Relaxed structures from a DFT study of the reaction Ge-H* + Hf(NMe2)4 → Ge-NMe2* + HfH(NMe2)3 (ligand's swap with surface hydrogen) on Ge(100)-(2×1), with one H on each dimer atom

They can include metastable forms and reference structures, such as a clean host or a free molecule. Learned potentials proposed many of the starting structures, and made any amorphous part.

A slab (C8Ge56H48HfN4), relaxed in r2SCAN+rVV10 with the first 32 atoms held:
117
Lattice="11.3135 0 0 0 11.3135 0 0 0 30" pbc="T T F"
H 3.677 0.849 6.007
H 9.331 0.846 6
H 4.808 1.98 6.007
H 10.467 1.982 6
H 0.846 3.674 6
H 6.505 3.677 6.007
H 1.982 4.811 6
H 7.637 4.808 6.007
H 3.674 6.503 6
H 9.334 6.505 6.007
H 4.811 7.639 6
H 10.465 7.637 6.007
H 0.849 9.334 6.007
H 6.503 9.331 6
H 1.98 10.465 6.007
H 7.639 10.467 6
Ge 2.828 0 6.937
Ge 8.485 0 6.937
Ge 0 2.828 6.937
Ge 5.657 2.828 6.937
Ge 2.828 5.657 6.937
Ge 8.485 5.657 6.937
Ge 0 8.485 6.937
Ge 5.657 8.485 6.937
Ge 1.414 1.414 8.352
Ge 7.071 1.414 8.352
Ge 4.243 4.243 8.352
Ge 9.899 4.243 8.352
Ge 1.414 7.071 8.352
Ge 7.071 7.071 8.352
Ge 4.243 9.899 8.352
Ge 9.899 9.899 8.352
Ge 11.294 0.021 9.759
Ge 8.507 2.805 9.756
Ge 2.804 2.851 9.757
Ge 0.02 5.639 9.757
Ge 5.635 5.682 9.758
Ge 2.85 8.463 9.759
Ge 8.462 8.505 9.76
Ge 5.681 11.288 9.755
Ge 4.243 1.41 11.074
Ge 7.074 4.245 11.08
Ge 9.898 7.072 11.089
Ge 1.415 9.898 11.088
Ge 9.898 1.411 11.252
Ge 1.414 4.25 11.25
Ge 4.245 7.077 11.256
Ge 7.066 9.893 11.256
Ge 5.651 2.832 12.428
Ge 2.843 11.306 12.444
Ge 8.488 5.651 12.451
Ge 11.306 8.492 12.452
Ge 11.312 2.833 12.701
Ge 2.828 5.667 12.711
Ge 5.656 8.484 12.732
Ge 8.481 11.306 12.71
Ge 1.502 1.341 13.97
Ge 6.98 1.496 13.976
Ge 4.326 4.166 13.989
Ge 9.822 4.316 14.01
Ge 7.159 6.981 14.012
Ge 1.329 7.161 14.003
Ge 9.969 9.816 14.02
Ge 4.158 9.982 14.034
Ge 3.349 2.312 15.244
Ge 7.952 3.335 15.25
Ge 0.525 10.818 15.242
Ge 5.121 0.559 15.259
Ge 6.193 5.109 15.258
Ge 10.791 6.181 15.265
Ge 9.022 7.933 15.277
Ge 2.269 9.031 15.275
H 5.254 7.906 16.528
H 5.515 0.244 16.711
H 2.965 2.688 16.686
H 8.313 2.903 16.681
H 5.808 5.474 16.7
H 11.179 5.816 16.711
H 8.654 8.255 16.741
H 2.599 8.652 16.729
H 0.178 11.267 16.671
H 6.513 9.107 16.867
C 5.67 8.569 17.308
H 8.746 10.754 17.309
H 4.886 9.307 17.542
H 10.749 9.166 17.555
H 7.627 5.093 18.106
H 9.347 4.667 18.153
H 4.49 6.426 18.386
C 8.609 10.635 18.397
N 6.074 7.829 18.477
C 10.512 9.181 18.632
H 7.537 10.742 18.602
C 8.478 4.938 18.772
H 9.124 0.162 18.885
N 9.099 9.357 18.866
C 4.944 7.149 19.082
H 10.86 8.236 19.055
H 11.103 9.995 19.078
H 8.256 4.068 19.41
H 4.154 7.853 19.384
N 8.731 6.128 19.549
Hf 7.813 7.937 19.546
H 10.778 5.733 19.938
H 5.251 6.594 19.974
C 9.838 5.952 20.468
H 9.996 6.856 21.067
H 9.657 5.124 21.17
H 7.797 10.395 21.417
N 7.376 8.339 21.5
H 6.927 6.338 21.955
C 7.443 9.642 22.126
C 6.924 7.324 22.428
H 6.46 9.967 22.5
H 5.903 7.521 22.79
H 8.132 9.647 22.985
H 7.575 7.265 23.314

A slab (C8Ge56H48HfN4), relaxed in r2SCAN+rVV10 with the first 32 atoms held:
117
Lattice="11.3135 0 0 0 11.3135 0 0 0 30" pbc="T T F"
H 3.677 0.849 6.007
H 9.331 0.846 6
H 4.808 1.98 6.007
H 10.467 1.982 6
H 0.846 3.674 6
H 6.505 3.677 6.007
H 1.982 4.811 6
H 7.637 4.808 6.007
H 3.674 6.503 6
H 9.334 6.505 6.007
H 4.811 7.639 6
H 10.465 7.637 6.007
H 0.849 9.334 6.007
H 6.503 9.331 6
H 1.98 10.465 6.007
H 7.639 10.467 6
Ge 2.828 0 6.937
Ge 8.485 0 6.937
Ge 0 2.828 6.937
Ge 5.657 2.828 6.937
Ge 2.828 5.657 6.937
Ge 8.485 5.657 6.937
Ge 0 8.485 6.937
Ge 5.657 8.485 6.937
Ge 1.414 1.414 8.352
Ge 7.071 1.414 8.352
Ge 4.243 4.243 8.352
Ge 9.899 4.243 8.352
Ge 1.414 7.071 8.352
Ge 7.071 7.071 8.352
Ge 4.243 9.899 8.352
Ge 9.899 9.899 8.352
Ge 11.29 0.024 9.758
Ge 8.506 2.808 9.759
Ge 2.805 2.851 9.758
Ge 0.019 5.636 9.759
Ge 5.636 5.678 9.759
Ge 2.852 8.463 9.756
Ge 8.464 8.505 9.76
Ge 5.681 11.288 9.757
Ge 4.244 1.412 11.078
Ge 7.073 4.244 11.088
Ge 9.896 7.069 11.091
Ge 1.414 9.899 11.078
Ge 9.895 1.414 11.255
Ge 1.41 4.243 11.253
Ge 4.246 7.073 11.253
Ge 7.073 9.897 11.256
Ge 2.827 0.001 12.437
Ge 5.659 2.822 12.44
Ge 0.003 8.488 12.443
Ge 8.481 5.658 12.461
Ge 11.306 2.83 12.714
Ge 2.828 5.659 12.705
Ge 5.66 8.484 12.72
Ge 8.485 11.311 12.719
Ge 1.491 1.33 13.992
Ge 6.984 1.492 14.008
Ge 4.322 4.159 13.984
Ge 9.814 4.324 14.019
Ge 7.154 6.991 14.026
Ge 1.334 7.154 13.997
Ge 9.982 9.811 14.004
Ge 4.158 9.985 13.996
Ge 3.347 2.306 15.245
Ge 5.106 0.542 15.254
Ge 7.945 3.353 15.273
Ge 6.172 5.116 15.261
Ge 10.789 6.193 15.264
Ge 9.025 7.958 15.279
Ge 2.303 9.015 15.256
Ge 0.534 10.782 15.258
H 5.448 0.186 16.708
H 2.973 2.687 16.688
H 8.314 2.962 16.715
H 5.743 5.472 16.695
H 11.185 5.825 16.705
H 8.707 8.358 16.733
H 2.708 8.626 16.689
H 8.105 10.788 16.703
H 0.162 11.181 16.696
H 6.358 9.076 17.434
H 8.664 5.505 17.511
C 8.28 10.976 17.778
H 9.322 11.275 17.901
H 7.396 6.628 18.018
H 7.64 0.514 18.055
H 0.141 8.265 18.051
C 8.165 5.948 18.391
H 1.141 9.693 18.351
C 6.615 9.384 18.463
N 7.993 9.812 18.577
C 0.652 8.838 18.836
H 5.913 10.178 18.753
H 7.657 5.122 18.914
H 10.672 5.252 18.961
H 6.417 8.526 19.121
N 9.098 6.64 19.243
H 1.448 8.195 19.245
C 10.113 5.75 19.768
Hf 9.111 8.611 19.785
N 11.032 9.267 19.858
H 9.679 4.959 20.399
H 10.838 6.301 20.377
H 0.822 10.961 20.472
C 0.371 10.047 20.886
H 1.179 9.482 21.375
H 7.666 10.766 21.378
N 8.361 8.806 21.664
H 10.968 10.34 21.655
C 7.712 10.003 22.158
H 8.877 6.863 22.274
H 6.683 9.801 22.492
C 8.401 7.764 22.669
H 7.392 7.484 23.005
H 8.251 10.43 23.017
H 8.964 8.08 23.559

A slab (C8Ge56H48HfN4), relaxed in r2SCAN+rVV10 with the first 32 atoms held:
117
Lattice="11.3135 0 0 0 11.3135 0 0 0 30" pbc="T T F"
H 3.677 0.849 6.007
H 9.331 0.846 6
H 4.808 1.98 6.007
H 10.467 1.982 6
H 0.846 3.674 6
H 6.505 3.677 6.007
H 1.982 4.811 6
H 7.637 4.808 6.007
H 3.674 6.503 6
H 9.334 6.505 6.007
H 4.811 7.639 6
H 10.465 7.637 6.007
H 0.849 9.334 6.007
H 6.503 9.331 6
H 1.98 10.465 6.007
H 7.639 10.467 6
Ge 2.828 0 6.937
Ge 8.485 0 6.937
Ge 0 2.828 6.937
Ge 5.657 2.828 6.937
Ge 2.828 5.657 6.937
Ge 8.485 5.657 6.937
Ge 0 8.485 6.937
Ge 5.657 8.485 6.937
Ge 1.414 1.414 8.352
Ge 7.071 1.414 8.352
Ge 4.243 4.243 8.352
Ge 9.899 4.243 8.352
Ge 1.414 7.071 8.352
Ge 7.071 7.071 8.352
Ge 4.243 9.899 8.352
Ge 9.899 9.899 8.352
Ge 11.291 0.024 9.757
Ge 2.808 2.849 9.758
Ge 8.507 2.806 9.758
Ge 0.021 5.636 9.758
Ge 5.635 5.678 9.758
Ge 2.85 8.463 9.758
Ge 8.46 8.509 9.757
Ge 5.681 11.291 9.757
Ge 4.248 1.413 11.084
Ge 7.07 4.242 11.085
Ge 9.894 7.072 11.081
Ge 1.413 9.9 11.081
Ge 9.898 1.415 11.255
Ge 1.413 4.242 11.25
Ge 4.244 7.07 11.252
Ge 7.072 9.902 11.257
Ge 8.482 5.658 12.446
Ge 11.304 8.492 12.439
Ge 2.834 11.309 12.44
Ge 5.66 2.827 12.45
Ge 8.485 0.004 12.721
Ge 11.312 2.831 12.712
Ge 2.828 5.653 12.708
Ge 5.658 8.484 12.712
Ge 1.504 1.334 13.99
Ge 6.991 1.5 14.017
Ge 4.325 4.161 14.002
Ge 9.814 4.328 14.004
Ge 7.156 6.994 14.005
Ge 1.324 7.151 13.981
Ge 9.98 9.82 14.01
Ge 4.161 9.975 14.003
Ge 2.286 9.006 15.242
Ge 0.545 10.786 15.245
Ge 5.124 0.524 15.261
Ge 3.362 2.295 15.26
Ge 7.952 3.372 15.273
Ge 6.183 5.133 15.263
Ge 10.781 6.195 15.255
Ge 9.011 7.963 15.271
H 5.494 0.125 16.697
H 2.979 2.671 16.703
H 8.335 3.021 16.721
H 5.79 5.503 16.704
H 11.183 5.807 16.689
H 8.607 8.35 16.708
H 2.611 8.609 16.69
H 0.227 11.174 16.696
H 8.421 0.282 16.796
H 6.041 8.8 17.471
H 9.497 10.431 17.58
H 8.693 6.173 17.749
C 8.887 0.005 17.759
H 4.754 7.672 17.921
H 4.428 9.415 17.858
H 9.564 0.829 18.033
C 5.18 8.663 18.141
H 6.611 1.323 18.185
H 10.555 7.908 18.222
H 7.231 6.281 18.747
C 8.315 6.416 18.757
N 7.904 11.063 18.781
C 7.108 0.922 19.081
N 8.649 7.763 19.149
C 10.078 7.992 19.212
H 8.748 5.673 19.444
H 7.72 1.734 19.504
N 5.575 8.783 19.53
H 10.297 9 19.589
H 6.323 0.686 19.808
Hf 7.511 9.328 19.787
H 10.581 7.278 19.881
H 4.025 7.583 20.315
H 3.659 9.312 20.254
C 4.466 8.584 20.432
H 4.795 8.692 21.467
H 7.84 0.391 21.837
N 7.794 9.607 21.779
H 7.848 7.526 22.076
C 7.931 10.848 22.508
C 7.94 8.455 22.647
H 8.91 10.919 23.006
H 8.92 8.442 23.147
H 7.163 10.947 23.289
H 7.172 8.44 23.433

A slab (C8Ge56H48HfN4), relaxed in r2SCAN+rVV10 with the first 32 atoms held:
117
Lattice="11.3135 0 0 0 11.3135 0 0 0 30" pbc="T T F"
H 3.677 0.848 6.007
H 9.331 0.846 6
H 4.808 1.98 6.007
H 10.467 1.982 6
H 0.846 3.674 6
H 6.505 3.677 6.007
H 1.982 4.811 6
H 7.637 4.808 6.007
H 3.674 6.503 6
H 9.334 6.505 6.007
H 4.811 7.639 6
H 10.465 7.637 6.007
H 0.848 9.334 6.007
H 6.503 9.331 6
H 1.98 10.465 6.007
H 7.639 10.467 6
Ge 2.828 0 6.937
Ge 8.485 0 6.937
Ge 0 2.828 6.937
Ge 5.657 2.828 6.937
Ge 2.828 5.657 6.937
Ge 8.485 5.657 6.937
Ge 0 8.485 6.937
Ge 5.657 8.485 6.937
Ge 1.414 1.414 8.352
Ge 7.071 1.414 8.352
Ge 4.243 4.243 8.352
Ge 9.899 4.243 8.352
Ge 1.414 7.071 8.352
Ge 7.071 7.071 8.352
Ge 4.243 9.899 8.352
Ge 9.899 9.899 8.352
Ge 11.291 0.02 9.759
Ge 8.508 2.804 9.758
Ge 2.807 2.85 9.757
Ge 0.02 5.637 9.757
Ge 5.634 5.68 9.757
Ge 2.851 8.464 9.759
Ge 8.463 8.51 9.759
Ge 5.682 11.289 9.756
Ge 4.244 1.41 11.077
Ge 7.07 4.242 11.078
Ge 9.9 7.076 11.084
Ge 1.414 9.898 11.086
Ge 1.411 4.242 11.249
Ge 9.896 1.409 11.255
Ge 4.245 7.075 11.254
Ge 7.074 9.903 11.258
Ge 5.66 2.822 12.435
Ge 8.479 5.662 12.436
Ge 2.833 11.312 12.443
Ge 0 8.487 12.453
Ge 8.487 -0.001 12.729
Ge 11.31 2.826 12.706
Ge 2.824 5.659 12.702
Ge 5.662 8.489 12.717
Ge 1.496 1.331 13.993
Ge 6.988 1.504 14.013
Ge 4.318 4.157 13.974
Ge 9.812 4.327 13.982
Ge 7.158 6.993 14.005
Ge 1.336 7.15 14.004
Ge 9.982 9.81 14.022
Ge 4.166 9.985 14.006
Ge 3.35 2.31 15.248
Ge 6.168 5.125 15.236
Ge 5.113 0.547 15.261
Ge 7.947 3.387 15.251
Ge 10.788 6.171 15.253
Ge 9.024 7.939 15.28
Ge 2.309 9.011 15.262
Ge 0.548 10.778 15.26
H 5.474 0.19 16.713
H 7.928 0.54 16.737
H 2.974 2.695 16.69
H 8.326 3.072 16.706
H 5.756 5.461 16.678
H 11.173 5.747 16.68
H 8.646 8.311 16.729
H 2.688 8.639 16.708
H 0.209 11.168 16.706
H 6.15 7.981 16.777
H 9.14 10.66 17.224
C 8.628 0.262 17.541
H 9.389 1.057 17.599
H 5.694 9.455 17.649
C 5.922 8.395 17.773
H 0.153 8.193 17.911
H 7.684 6.298 18.096
H 5.012 7.887 18.127
H 10.169 7.174 18.548
H 6.534 1.613 18.564
N 7.015 8.228 18.697
N 7.948 0.061 18.804
C 10.899 7.938 18.824
H 0.535 10.397 18.893
C 7.312 6.839 18.981
C 7.301 1.263 19.273
H 8.019 2.09 19.398
H 6.427 6.3 19.35
N 10.251 9.097 19.385
H 0.302 7.482 19.526
Hf 8.266 9.54 19.612
C 11.212 10.121 19.748
H 8.085 6.758 19.759
H 10.706 11.034 20.081
H 6.818 1.084 20.235
H 0.565 9.794 20.56
H 5.757 9.02 21.305
N 7.742 9.65 21.575
C 6.433 9.328 22.106
H 9.648 10.268 22.218
C 8.661 10.035 22.626
H 5.981 10.19 22.618
H 6.483 8.508 22.838
H 8.306 10.924 23.169
H 8.793 9.232 23.366

A slab (C2Ge56H29N), relaxed in r2SCAN+rVV10 with the first 32 atoms held:
88
Lattice="11.3135 0 0 0 11.3135 0 0 0 30" pbc="T T F"
H 3.677 0.849 6.007
H 9.331 0.846 6
H 4.808 1.98 6.007
H 10.467 1.982 6
H 0.846 3.674 6
H 6.505 3.677 6.007
H 1.982 4.811 6
H 7.637 4.808 6.007
H 3.674 6.503 6
H 9.334 6.505 6.007
H 4.811 7.639 6
H 10.465 7.637 6.007
H 0.849 9.334 6.007
H 6.503 9.331 6
H 1.98 10.465 6.007
H 7.639 10.467 6
Ge 2.828 0 6.937
Ge 8.485 0 6.937
Ge 0 2.828 6.937
Ge 5.657 2.828 6.937
Ge 2.828 5.657 6.937
Ge 8.485 5.657 6.937
Ge 0 8.485 6.937
Ge 5.657 8.485 6.937
Ge 1.414 1.414 8.352
Ge 7.071 1.414 8.352
Ge 4.243 4.243 8.352
Ge 9.899 4.243 8.352
Ge 1.414 7.071 8.352
Ge 7.071 7.071 8.352
Ge 4.243 9.899 8.352
Ge 9.899 9.899 8.352
Ge 11.291 0.02 9.758
Ge 8.507 2.806 9.754
Ge 2.807 2.85 9.758
Ge 0.022 5.636 9.758
Ge 5.635 5.679 9.757
Ge 2.847 8.464 9.758
Ge 8.463 8.507 9.759
Ge 5.681 11.291 9.758
Ge 4.245 1.413 11.083
Ge 7.071 4.239 11.08
Ge 9.901 7.073 11.086
Ge 1.407 9.894 11.089
Ge 9.896 1.412 11.248
Ge 1.415 4.244 11.253
Ge 4.243 7.074 11.25
Ge 7.074 9.902 11.256
Ge 5.658 2.827 12.447
Ge 8.488 5.651 12.439
Ge 2.83 11.31 12.44
Ge 11.301 8.49 12.463
Ge 8.491 0 12.719
Ge 11.312 2.821 12.702
Ge 2.833 5.66 12.709
Ge 5.658 8.487 12.712
Ge 1.498 1.332 13.989
Ge 6.988 1.494 14.008
Ge 4.328 4.165 13.999
Ge 9.816 4.31 13.993
Ge 7.148 6.976 13.991
Ge 1.338 7.152 14.002
Ge 9.963 9.815 14.035
Ge 4.16 9.982 14.005
Ge 3.349 2.308 15.249
Ge 5.111 0.544 15.261
Ge 7.953 3.359 15.265
Ge 6.188 5.125 15.265
Ge 10.811 6.148 15.257
Ge 9.021 7.886 15.275
Ge 2.295 9.018 15.265
Ge 0.534 10.791 15.257
H 6.554 8.853 16.418
H 5.46 0.183 16.716
H 2.969 2.68 16.693
H 8.336 2.983 16.707
H 5.807 5.511 16.704
H 11.19 5.752 16.695
H 2.673 8.643 16.71
H 0.189 11.195 16.701
H 7.638 10.188 16.87
N 8.467 8.221 17.016
C 7.353 9.147 17.104
H 9.892 9.584 17.844
H 10.356 7.868 17.866
C 9.515 8.557 17.966
H 6.942 9.138 18.12
H 9.125 8.464 18.986

A slab (C2Ge56H29N), relaxed in r2SCAN+rVV10 with the first 32 atoms held:
88
Lattice="11.3135 0 0 0 11.3135 0 0 0 30" pbc="T T F"
H 3.677 0.849 6.007
H 9.331 0.846 6
H 4.808 1.98 6.007
H 10.467 1.982 6
H 0.846 3.674 6
H 6.505 3.677 6.007
H 1.982 4.811 6
H 7.637 4.808 6.007
H 3.674 6.503 6
H 9.334 6.505 6.007
H 4.811 7.639 6
H 10.465 7.637 6.007
H 0.849 9.334 6.007
H 6.503 9.331 6
H 1.98 10.465 6.007
H 7.639 10.467 6
Ge 2.828 0 6.937
Ge 8.485 0 6.937
Ge 0 2.828 6.937
Ge 5.657 2.828 6.937
Ge 2.828 5.657 6.937
Ge 8.485 5.657 6.937
Ge 0 8.485 6.937
Ge 5.657 8.485 6.937
Ge 1.414 1.414 8.352
Ge 7.071 1.414 8.352
Ge 4.243 4.243 8.352
Ge 9.899 4.243 8.352
Ge 1.414 7.071 8.352
Ge 7.071 7.071 8.352
Ge 4.243 9.899 8.352
Ge 9.899 9.899 8.352
Ge 11.291 0.022 9.759
Ge 8.506 2.81 9.758
Ge 2.806 2.851 9.758
Ge 0.021 5.635 9.758
Ge 5.635 5.679 9.759
Ge 2.849 8.464 9.756
Ge 8.463 8.506 9.759
Ge 5.681 11.289 9.756
Ge 4.245 1.412 11.078
Ge 7.074 4.247 11.089
Ge 9.9 7.071 11.086
Ge 1.414 9.897 11.084
Ge 9.898 1.417 11.251
Ge 1.413 4.244 11.255
Ge 4.236 7.069 11.251
Ge 7.072 9.898 11.255
Ge 2.832 -0.001 12.44
Ge 5.66 2.822 12.44
Ge 0.006 8.479 12.448
Ge 8.49 5.661 12.457
Ge 8.49 0 12.711
Ge 11.311 2.831 12.713
Ge 2.825 5.658 12.719
Ge 5.647 8.485 12.708
Ge 1.504 1.336 13.992
Ge 6.991 1.491 14
Ge 4.324 4.15 13.992
Ge 9.823 4.329 14.016
Ge 7.132 6.987 14.005
Ge 1.325 7.148 14.018
Ge 9.989 9.82 13.995
Ge 4.158 9.981 14.003
Ge 5.132 0.525 15.263
Ge 3.365 2.291 15.258
Ge 7.955 3.353 15.259
Ge 6.18 5.108 15.256
Ge 10.767 6.198 15.283
Ge 8.974 7.99 15.268
Ge 2.292 9.022 15.263
Ge 0.534 10.797 15.251
H 5.509 0.144 16.706
H 2.984 2.673 16.699
H 8.323 2.974 16.705
H 5.782 5.468 16.698
H 11.174 5.795 16.713
H 2.672 8.654 16.71
H 0.162 11.199 16.689
H 6.427 8.182 16.756
N 8.47 8.637 16.934
C 7.214 8.201 17.513
H 10.464 9.04 17.461
C 9.527 8.725 17.925
H 7.268 7.203 17.977
H 6.908 8.913 18.288
H 9.709 7.771 18.445
H 9.265 9.474 18.681

A slab (C2Ge56H29N), relaxed in r2SCAN+rVV10 with the first 32 atoms held:
88
Lattice="11.3135 0 0 0 11.3135 0 0 0 30" pbc="T T F"
H 3.677 0.848 6.007
H 9.331 0.846 6
H 4.808 1.98 6.007
H 10.467 1.982 6
H 0.846 3.674 6
H 6.505 3.677 6.007
H 1.982 4.811 6
H 7.637 4.808 6.007
H 3.674 6.503 6
H 9.334 6.505 6.007
H 4.811 7.639 6
H 10.465 7.637 6.007
H 0.848 9.334 6.007
H 6.503 9.331 6
H 1.98 10.465 6.007
H 7.639 10.467 6
Ge 2.828 0 6.937
Ge 8.485 0 6.937
Ge 0 2.828 6.937
Ge 5.657 2.828 6.937
Ge 2.828 5.657 6.937
Ge 8.485 5.657 6.937
Ge 0 8.485 6.937
Ge 5.657 8.485 6.937
Ge 1.414 1.414 8.352
Ge 7.071 1.414 8.352
Ge 4.243 4.243 8.352
Ge 9.899 4.243 8.352
Ge 1.414 7.071 8.352
Ge 7.071 7.071 8.352
Ge 4.243 9.899 8.352
Ge 9.899 9.899 8.352
Ge 11.291 0.022 9.758
Ge 8.506 2.81 9.758
Ge 2.806 2.85 9.758
Ge 0.02 5.635 9.759
Ge 5.637 5.679 9.759
Ge 2.851 8.463 9.755
Ge 8.463 8.507 9.76
Ge 5.679 11.29 9.758
Ge 4.243 1.412 11.083
Ge 7.076 4.249 11.089
Ge 9.897 7.069 11.087
Ge 1.417 9.899 11.081
Ge 4.245 7.075 11.249
Ge 9.896 1.414 11.25
Ge 1.412 4.242 11.253
Ge 7.068 9.896 11.257
Ge 2.829 -0.001 12.447
Ge 5.66 2.826 12.44
Ge 0.006 8.482 12.441
Ge 8.479 5.669 12.463
Ge 11.31 2.824 12.71
Ge 2.835 5.658 12.703
Ge 5.657 8.48 12.719
Ge 8.484 11.312 12.712
Ge 1.491 1.329 13.999
Ge 6.988 1.497 14.006
Ge 4.325 4.16 13.988
Ge 9.818 4.32 14.003
Ge 7.156 7.008 14.035
Ge 1.346 7.154 13.995
Ge 9.994 9.824 13.994
Ge 4.161 9.982 14.008
Ge 3.349 2.308 15.248
Ge 5.112 0.547 15.261
Ge 7.951 3.363 15.265
Ge 6.179 5.123 15.256
Ge 10.821 6.16 15.26
Ge 9.082 7.951 15.277
Ge 2.297 9.018 15.266
Ge 0.532 10.784 15.268
H 8.128 10.422 16.416
H 5.471 0.197 16.716
H 2.975 2.69 16.691
H 8.329 2.984 16.709
H 5.773 5.47 16.7
H 11.217 5.781 16.698
H 2.674 8.634 16.708
H 0.147 11.166 16.706
H 6.784 9.344 16.859
N 8.746 8.505 17.017
C 7.825 9.624 17.1
H 7.364 7.087 17.827
H 9.076 6.61 17.865
C 8.393 7.455 17.961
H 7.829 10.035 18.116
H 8.478 7.842 18.982

A slab (C2Ge56H29N), relaxed in r2SCAN+rVV10 with the first 32 atoms held:
88
Lattice="11.3135 0 0 0 11.3135 0 0 0 30" pbc="T T F"
H 3.677 0.849 6.007
H 9.331 0.846 6
H 4.808 1.98 6.007
H 10.467 1.982 6
H 0.846 3.674 6
H 6.505 3.677 6.007
H 1.982 4.811 6
H 7.637 4.808 6.007
H 3.674 6.503 6
H 9.334 6.505 6.007
H 4.811 7.639 6
H 10.465 7.637 6.007
H 0.849 9.334 6.007
H 6.503 9.331 6
H 1.98 10.465 6.007
H 7.639 10.467 6
Ge 2.828 0 6.937
Ge 8.485 0 6.937
Ge 0 2.828 6.937
Ge 5.657 2.828 6.937
Ge 2.828 5.657 6.937
Ge 8.485 5.657 6.937
Ge 0 8.485 6.937
Ge 5.657 8.485 6.937
Ge 1.414 1.414 8.352
Ge 7.071 1.414 8.352
Ge 4.243 4.243 8.352
Ge 9.899 4.243 8.352
Ge 1.414 7.071 8.352
Ge 7.071 7.071 8.352
Ge 4.243 9.899 8.352
Ge 9.899 9.899 8.352
Ge 11.291 0.022 9.758
Ge 8.506 2.81 9.758
Ge 2.806 2.851 9.757
Ge 0.021 5.635 9.758
Ge 5.635 5.679 9.759
Ge 2.849 8.464 9.756
Ge 8.463 8.507 9.758
Ge 5.682 11.288 9.756
Ge 4.246 1.412 11.077
Ge 7.075 4.249 11.088
Ge 9.9 7.072 11.086
Ge 1.413 9.897 11.083
Ge 9.898 1.415 11.25
Ge 1.413 4.244 11.253
Ge 4.238 7.07 11.25
Ge 7.073 9.899 11.256
Ge 2.832 -0.001 12.438
Ge 5.661 2.822 12.439
Ge 0.004 8.48 12.449
Ge 8.489 5.663 12.458
Ge 8.49 0 12.713
Ge 11.311 2.83 12.71
Ge 2.826 5.658 12.715
Ge 5.648 8.485 12.709
Ge 1.503 1.336 13.989
Ge 6.991 1.493 14
Ge 4.323 4.15 13.988
Ge 9.823 4.326 14.011
Ge 7.133 6.99 14.01
Ge 1.328 7.147 14.013
Ge 9.987 9.819 14.001
Ge 4.158 9.982 14.001
Ge 5.13 0.527 15.26
Ge 3.364 2.292 15.255
Ge 7.955 3.356 15.259
Ge 6.178 5.108 15.254
Ge 10.776 6.189 15.275
Ge 8.983 7.981 15.274
Ge 2.294 9.019 15.262
Ge 0.537 10.795 15.251
H 5.507 0.148 16.703
H 2.983 2.674 16.696
H 8.323 2.987 16.707
H 5.775 5.46 16.696
H 11.18 5.787 16.706
H 2.673 8.65 16.708
H 0.172 11.202 16.69
H 6.469 8.092 16.824
N 8.502 8.594 16.96
H 10.498 9.036 17.44
C 7.274 8.112 17.561
C 9.586 8.677 17.922
H 7.366 7.104 17.998
H 9.812 7.71 18.399
H 6.974 8.795 18.365
H 9.327 9.389 18.714

A molecule (C6H19HfN3), relaxed in r2SCAN+rVV10:
29
C6H19HfN3
H 0.957 -0.358 -2.299
Hf 0.246 -0.092 -0.592
C 2.404 -0.095 1.774
N 1.624 -0.72 0.733
C 1.903 -2.139 0.597
H 3.482 -0.187 1.583
H 2.161 0.966 1.847
H 2.207 -0.552 2.754
H 1.303 -2.577 -0.213
H 1.668 -2.693 1.516
H 2.956 -2.327 0.347
C 1.088 2.67 -0.49
N -0.125 1.876 -0.398
C -1.305 2.68 -0.196
H 1.963 2.025 -0.657
H 1.274 3.243 0.43
H 1.052 3.377 -1.329
H -1.239 3.267 0.731
H -1.458 3.391 -1.021
H -2.19 2.046 -0.126
C -2.446 -0.733 -1.424
N -1.445 -1.176 -0.47
C -1.89 -2.291 0.33
H -2.066 0.106 -2.024
H -2.72 -1.528 -2.13
H -3.364 -0.39 -0.926
H -1.112 -2.587 1.036
H -2.789 -2.038 0.909
H -2.138 -3.163 -0.292
